Relaxed structures from a DFT study of Cl on O's site in amorphous In2O3

They can include metastable forms and reference structures, such as a clean host or a free molecule. Learned potentials proposed many of the starting structures, and made any amorphous part.

A periodic cell (1 Cl, 72 In and 107 O atoms, charge +1), relaxed in r2SCAN:
180
Lattice="13.4625 0 0 0 13.4625 0 0 0 13.4625" pbc="T T T"
O 9.316 4.788 0.218
O 11.799 6.844 0.172
In 5.179 3.296 0.254
O 12.4 9.557 0.322
O 7.272 7.309 0.367
In 4.953 10.52 0.591
In 7.032 13.389 0.577
O 1.055 7.317 0.695
O 5.409 1.185 0.832
O 2.837 10.602 0.788
In 5.291 7.001 0.857
In 12.382 13.452 0.944
O 10.988 1.726 0.991
O 12.175 4.303 1.148
In 8.544 10.428 1.146
O 8.29 1.555 1.207
O 0.259 11.855 1.215
In 10.849 8.275 1.293
O 6.743 4.08 1.452
O 2.964 0.123 1.571
In 8.07 5.808 1.613
O 3.44 6.443 1.731
O 3.416 3.148 1.753
In 12.999 6.08 1.833
In 2.647 8.504 1.783
O 5.748 12.058 1.82
O 8.426 12.35 1.82
O 0.041 1.855 1.859
O 4.85 8.969 2.077
In 12.759 10.203 2.385
In 2.051 11.791 2.426
In 9.677 0.427 2.454
O 9.593 7.125 2.51
O 10.536 10.041 2.625
In 4.779 0.391 2.736
In 1.98 1.8 2.686
In 7.822 2.888 2.789
In 11.806 2.894 2.768
O 6.275 6.433 2.797
In 2.993 4.801 2.911
O 12.544 7.965 2.862
O 1.274 9.771 2.884
O 11.496 13.009 2.911
O 7.745 9.793 2.971
O 1.082 5.752 3.162
O 9.802 2.22 3.559
O 8.405 4.821 3.58
In 6.283 8.352 3.551
O 1.322 13.415 3.643
O 11.988 4.837 3.707
In 7.025 11.72 3.685
O 6.516 0.289 3.853
O 3.587 11.668 3.856
O 6.295 2.991 4.128
O 2.778 8.084 4.078
In 9.479 8.59 4.1
O 3.649 1.28 4.311
O 1.905 3.371 4.273
In 0.679 7.894 4.259
In 10.154 5.463 4.414
O 12.818 11.214 4.405
In 10.71 11.525 4.449
In 6.384 5.06 4.491
In 12.978 0.028 4.619
O 12.462 2.061 4.614
O 4.248 5.033 4.551
O 8.835 12.448 4.588
In 3.841 9.801 4.835
In 0.3 4.596 4.864
O 7.759 7.823 4.991
O 5.889 10.643 5.173
In 2.819 13.043 5.24
O 10.618 7.191 5.319
O 5.094 8.069 5.325
In 6.601 1.545 5.545
In 3.474 6.653 5.647
O 10.162 9.915 5.6
O 1.212 6.38 5.702
In 10.716 1.985 5.786
In 3.301 2.987 5.835
O 11.222 13.181 5.918
O 10.296 4.1 6.091
O 13.252 8.757 6.098
O 8.643 1.685 6.292
O 2.395 10.322 6.259
In 0.317 10.79 6.299
O 0.935 12.83 6.263
O 6.9 4.546 6.515
In 6.82 8.808 6.549
In 8.741 12.931 6.639
O 13.139 4.098 6.723
O 5.023 2.22 6.802
In 11.171 8.539 6.78
O 6.683 13.368 6.956
O 3.796 4.801 7.096
O 3.919 12.793 7.058
O 1.998 1.923 7.154
In 5.758 11.503 7.244
In 8.636 3.849 7.373
O 7.723 10.654 7.364
In 0.743 7.34 7.549
O 2.992 7.566 7.47
In 11.55 5.035 7.645
O 11.592 1.769 7.768
O 5.06 9.624 7.772
O 12.131 7.04 8.047
In 0.204 2.608 8.118
In 5.511 3.944 8.053
O 12.645 11.134 8.09
In 2.013 13.381 8.067
O 6.97 7.617 8.211
In 2.987 9.658 8.174
In 11.725 13.12 8.164
O 9.724 12.453 8.345
In 5.163 0.637 8.364
O 9.647 5.516 8.365
O 10.063 8.797 8.565
O 1.149 5.647 8.712
In 3.157 5.883 8.808
O 0.214 0.464 8.957
O 1.24 8.786 9.019
In 9.043 10.542 9.028
O 8.99 2.746 9.068
O 2.063 11.467 9.119
O 12.229 3.92 9.328
O 5.859 2.225 9.388
In 8.175 6.471 9.42
O 6.935 4.753 9.46
O 5.578 12.221 9.489
O 3.383 0.605 9.597
In 5.733 8.578 9.601
In 0.166 10.34 9.842
O 4.135 4.327 9.861
In 11.167 7.592 9.884
In 10.826 2.481 9.974
O 1.218 3.003 10.031
O 4.264 7.058 10.14
O 4.059 9.837 10.301
O 11.383 0.482 10.369
In 3.211 2.546 10.407
O 7.405 9.768 10.392
In 7.486 2.772 10.507
In 0.362 4.936 10.453
In 3.626 11.981 10.479
O 12.15 9.079 10.949
O 9.805 11.209 10.887
In 0.034 0.172 10.966
O 6.77 7.153 10.967
In 5.593 5.365 11.131
O 12.333 6.258 11.113
O 9.535 6.961 11.123
In 2.918 8.332 11.208
In 6.621 11.476 11.295
O 13.09 11.635 11.441
O 9.106 1.781 11.55
O 1.596 6.623 11.468
In 9.778 13.196 11.581
O 1.276 9.471 11.772
O 2.17 12.791 11.901
O 11.224 3.471 11.971
O 6.563 3.69 12.075
In 7.973 8.38 12.158
O 7.729 12.954 12.16
O 3.908 2.185 12.279
In 11.265 10.572 12.269
In 10.753 5.538 12.378
In 13.344 7.896 12.42
O 4.819 12.046 12.372
O 13.36 0.967 12.783
Cl 1.471 3.914 12.861
In 1.213 11.175 12.91
O 4.576 5.337 12.999
In 3.682 0.339 13.095
O 3.789 8.118 13.148
In 2.607 6.13 13.245
O 6.888 10.177 13.166
In 9.468 2.767 13.327
O 9.611 9.265 13.267
O 10.843 12.434 13.274
In 12.743 2.809 13.366

A periodic cell (1 Cl, 72 In and 107 O atoms, charge +1), relaxed in HSE06:
180
Lattice="13.4625 0 0 0 13.4625 0 0 0 13.4625" pbc="T T T"
In 5.192 3.303 0.241
O 9.328 4.793 0.205
O 11.796 6.839 0.169
O 7.24 7.275 0.335
O 12.37 9.552 0.323
In 4.971 10.549 0.634
In 7.046 13.4 0.59
O 1.05 7.31 0.698
O 5.428 1.199 0.835
O 2.862 10.597 0.793
In 5.275 6.99 0.86
In 12.43 13.457 0.937
O 11.014 1.736 0.979
O 8.312 1.57 1.182
O 12.222 4.294 1.191
In 8.524 10.433 1.161
O 0.277 11.842 1.19
In 10.836 8.283 1.268
O 6.761 4.076 1.444
O 2.991 0.116 1.581
In 8.072 5.815 1.598
O 3.432 6.43 1.734
O 3.407 3.145 1.779
In 13.01 6.092 1.831
In 2.651 8.497 1.779
O 5.764 12.085 1.837
O 8.449 12.366 1.815
O 0.058 1.84 1.861
O 4.854 8.949 2.057
In 9.729 0.441 2.37
In 12.749 10.197 2.377
In 2.054 11.782 2.419
O 9.552 7.176 2.46
O 10.537 10.033 2.622
In 4.793 0.431 2.736
In 1.988 1.79 2.704
In 7.863 2.9 2.769
In 11.835 2.881 2.784
O 6.292 6.431 2.797
O 1.259 9.763 2.845
In 2.985 4.797 2.925
O 12.547 7.953 2.864
O 11.504 12.992 2.886
O 7.703 9.815 2.963
O 1.076 5.738 3.167
O 9.81 2.203 3.524
In 6.275 8.344 3.548
O 8.423 4.832 3.568
O 1.318 13.398 3.631
O 11.988 4.803 3.746
In 7.014 11.718 3.72
O 6.469 0.258 3.909
O 3.548 11.63 3.874
O 6.345 2.962 4.109
O 2.761 8.105 4.079
In 9.476 8.571 4.084
O 3.618 1.269 4.301
O 1.907 3.38 4.307
In 0.674 7.904 4.255
O 12.809 11.203 4.403
In 6.376 5.021 4.46
O 4.261 5.088 4.53
In 10.161 5.401 4.455
In 10.699 11.519 4.451
In 12.981 0 4.608
O 12.441 2.015 4.612
O 8.814 12.381 4.647
In 0.308 4.617 4.884
In 3.827 9.803 4.868
O 7.744 7.893 4.993
O 5.868 10.665 5.212
In 2.82 13.03 5.234
O 10.578 7.158 5.306
O 5.083 8.096 5.317
In 6.611 1.542 5.56
In 3.47 6.674 5.632
O 10.193 9.877 5.566
O 1.21 6.401 5.696
In 10.714 1.938 5.794
In 3.262 2.956 5.872
O 11.244 13.161 5.903
O 10.296 4.051 6.112
O 13.239 8.754 6.095
O 8.65 1.648 6.301
O 2.376 10.292 6.283
In 0.311 10.785 6.299
O 0.955 12.815 6.256
O 6.903 4.499 6.49
In 6.805 8.846 6.55
O 13.136 4.117 6.737
In 8.7 12.896 6.665
O 5.004 2.207 6.779
In 11.159 8.499 6.756
O 6.665 13.37 6.981
O 3.8 4.776 7.083
O 3.901 12.804 7.063
O 1.964 1.913 7.174
In 5.737 11.516 7.266
In 8.633 3.851 7.375
O 7.707 10.676 7.401
In 0.742 7.346 7.543
O 2.996 7.552 7.466
In 11.533 5.027 7.658
O 11.612 1.747 7.76
O 5.048 9.64 7.792
In 5.515 3.925 8.034
O 12.126 7.03 8.042
In 0.183 2.606 8.118
O 12.687 11.167 8.099
In 11.731 13.113 8.144
In 2.003 13.376 8.078
O 6.992 7.676 8.219
In 2.983 9.65 8.187
O 9.617 5.556 8.299
O 9.747 12.432 8.325
In 5.146 0.647 8.371
O 10.11 8.838 8.556
O 1.166 5.685 8.724
In 3.172 5.861 8.784
O 0.217 0.464 8.982
O 1.226 8.803 8.994
In 9.05 10.544 9.04
O 9.028 2.828 9.098
O 2.085 11.471 9.133
O 5.984 2.217 9.289
O 12.21 3.923 9.329
O 6.912 4.781 9.443
In 8.163 6.477 9.404
O 5.557 12.235 9.514
O 3.383 0.642 9.595
In 5.731 8.585 9.609
O 4.136 4.291 9.842
In 0.175 10.344 9.842
In 11.173 7.62 9.878
In 10.836 2.486 9.997
O 1.197 3.049 10.02
O 4.256 7.043 10.127
O 4.051 9.818 10.315
O 11.362 0.493 10.372
In 3.152 2.559 10.441
In 0.35 4.967 10.434
O 7.396 9.788 10.417
In 7.501 2.802 10.501
In 3.631 11.981 10.487
O 9.824 11.226 10.886
In 13.44 0.157 10.972
O 6.766 7.161 10.955
O 12.16 9.086 10.956
In 5.576 5.371 11.115
O 12.322 6.271 11.101
O 9.537 6.963 11.09
In 2.921 8.312 11.218
In 6.612 11.485 11.316
O 13.114 11.625 11.443
O 1.58 6.625 11.486
O 9.105 1.791 11.556
In 9.774 13.201 11.592
O 1.284 9.461 11.78
O 2.202 12.779 11.917
O 11.239 3.49 11.987
O 6.538 3.697 12.042
In 7.946 8.387 12.167
O 7.738 12.94 12.182
O 3.907 2.174 12.282
In 11.271 10.584 12.268
In 10.745 5.561 12.358
In 13.345 7.899 12.427
O 4.829 12.052 12.386
O 13.362 0.991 12.767
Cl 1.476 3.914 12.851
In 1.252 11.17 12.901
O 4.568 5.328 12.992
In 3.695 0.336 13.106
O 3.757 8.072 13.15
O 6.874 10.181 13.188
O 10.885 12.462 13.25
In 9.501 2.78 13.317
In 2.6 6.125 13.252
O 9.579 9.282 13.268
In 12.759 2.824 13.379

A periodic cell (72 In and 108 O atoms), relaxed in r2SCAN:
180
Lattice="13.4625 0 0 0 13.4625 0 0 0 13.4625" pbc="T T T"
O 11.84 6.857 0.14
In 5.123 3.272 0.217
O 9.343 4.761 0.179
O 7.259 7.275 0.329
O 12.468 9.568 0.289
In 4.953 10.411 0.583
In 7.053 13.415 0.556
O 1.095 7.273 0.673
O 2.814 10.645 0.745
O 5.394 1.178 0.831
In 5.299 6.781 0.757
In 12.381 0.019 0.895
O 11.005 1.652 1.101
O 12.188 4.286 1.112
In 8.603 10.458 1.115
O 8.315 1.592 1.163
In 10.893 8.298 1.244
O 0.252 11.884 1.188
O 6.657 4.145 1.408
O 2.955 0.154 1.535
O 3.243 3.34 1.591
In 8.111 5.816 1.565
O 3.416 6.417 1.603
O 5.79 12.018 1.747
O 0.144 1.95 1.803
In 12.973 6.079 1.816
In 2.661 8.464 1.761
O 8.451 12.375 1.799
O 9.613 7.142 2.435
In 12.806 10.206 2.366
In 2.05 11.816 2.384
In 9.683 0.444 2.487
O 4.655 9.256 2.464
O 10.556 10.048 2.577
In 4.76 0.23 2.727
In 2.043 1.84 2.672
In 7.787 2.911 2.702
In 11.842 2.88 2.717
O 6.242 6.446 2.739
O 12.564 7.977 2.834
O 1.335 9.784 2.878
O 7.764 9.769 2.917
O 11.515 12.997 2.904
In 2.986 4.881 2.952
O 1.046 5.745 3.159
O 8.398 4.84 3.521
In 6.269 8.347 3.514
O 9.78 2.248 3.57
In 7.048 11.691 3.648
O 1.321 13.447 3.611
O 11.98 4.82 3.689
O 6.52 0.263 3.816
O 3.629 11.795 3.797
In 9.469 8.562 4.048
O 6.32 3.004 4.099
O 2.744 7.969 4.063
O 3.664 1.319 4.241
O 1.934 3.4 4.275
In 0.67 7.839 4.263
In 10.145 5.405 4.424
O 12.842 11.184 4.389
In 10.73 11.499 4.415
In 6.402 5.075 4.473
In 12.987 0.001 4.602
O 12.478 2.052 4.573
O 4.273 5.044 4.558
In 3.845 9.792 4.604
O 8.849 12.43 4.558
In 0.279 4.552 4.862
O 7.742 7.791 4.944
O 5.894 10.627 5.125
In 2.812 13.096 5.213
O 10.597 7.165 5.272
O 5.082 8.056 5.318
In 6.604 1.533 5.5
O 10.158 9.881 5.548
In 10.714 1.954 5.742
O 1.213 6.316 5.722
In 3.486 6.656 5.686
In 3.307 3.001 5.842
O 11.221 13.163 5.876
O 10.297 4.06 6.085
O 13.237 8.706 6.053
O 2.451 10.261 6.149
O 0.958 12.788 6.235
O 8.636 1.664 6.292
In 0.368 10.726 6.279
O 6.911 4.525 6.495
In 6.797 8.78 6.514
In 8.728 12.894 6.611
O 13.149 4.085 6.738
In 11.172 8.506 6.739
O 5.026 2.201 6.769
O 6.674 13.336 6.898
O 3.928 12.8 7.017
O 1.994 1.893 7.115
O 3.792 4.794 7.116
In 5.732 11.473 7.175
O 7.716 10.633 7.327
In 8.631 3.793 7.37
O 2.986 7.503 7.526
In 0.718 7.24 7.559
O 11.614 1.736 7.712
In 11.537 4.98 7.667
O 5.063 9.604 7.776
In 5.52 3.914 8.037
O 12.108 6.992 8.013
O 12.653 11.128 8.037
In 2.041 13.352 8.047
In 0.186 2.548 8.094
In 2.982 9.601 8.111
In 11.729 13.092 8.13
O 7.005 7.615 8.193
In 5.197 0.611 8.349
O 9.624 5.495 8.307
O 9.722 12.431 8.313
O 10.098 8.792 8.543
O 1.138 5.597 8.831
O 1.129 8.857 8.8
O 0.222 0.387 8.909
In 3.143 5.855 8.88
In 9.041 10.52 8.996
O 9.045 2.761 9.096
O 2.122 11.43 9.072
O 6.005 2.189 9.295
O 12.233 3.883 9.336
O 6.943 4.746 9.442
In 8.203 6.459 9.411
O 5.595 12.193 9.461
O 3.422 0.592 9.573
In 5.758 8.562 9.583
O 4.125 4.237 9.836
In 0.196 10.361 9.803
In 11.214 7.601 9.873
In 10.858 2.469 10.041
O 1.137 2.806 10.055
O 4.329 7.011 10.169
O 11.401 0.458 10.334
O 4.098 9.781 10.328
In 3.138 2.502 10.425
O 7.423 9.761 10.377
In 7.532 2.772 10.524
In 3.653 11.927 10.457
In 0.359 4.804 10.562
In 0.075 0.219 10.938
O 12.212 9.085 10.929
O 9.825 11.192 10.853
O 6.813 7.134 10.957
In 5.586 5.345 11.071
O 12.392 6.281 11.085
O 9.582 6.942 11.098
In 6.635 11.463 11.294
O 13.116 11.655 11.399
O 1.774 6.709 11.524
In 3.132 8.308 11.461
In 9.791 13.177 11.545
O 9.173 1.792 11.567
O 1.381 9.474 11.72
O 2.178 12.791 11.85
O 11.353 3.455 12.005
O 6.482 3.654 12.03
O 7.733 12.975 12.125
In 7.987 8.384 12.151
In 11.306 10.568 12.23
O 3.774 2.191 12.323
O 4.828 12.023 12.343
In 10.827 5.519 12.364
In 13.45 7.879 12.363
O 1.046 4.281 12.522
O 13.337 1.013 12.752
O 4.464 5.301 12.889
In 1.208 11.172 12.875
In 3.695 0.292 13.066
O 9.647 9.267 13.229
O 6.945 10.177 13.163
O 10.855 12.42 13.234
In 9.686 2.741 13.34
In 13.176 2.961 13.342
In 2.372 5.679 13.27
O 4.195 8.424 13.314
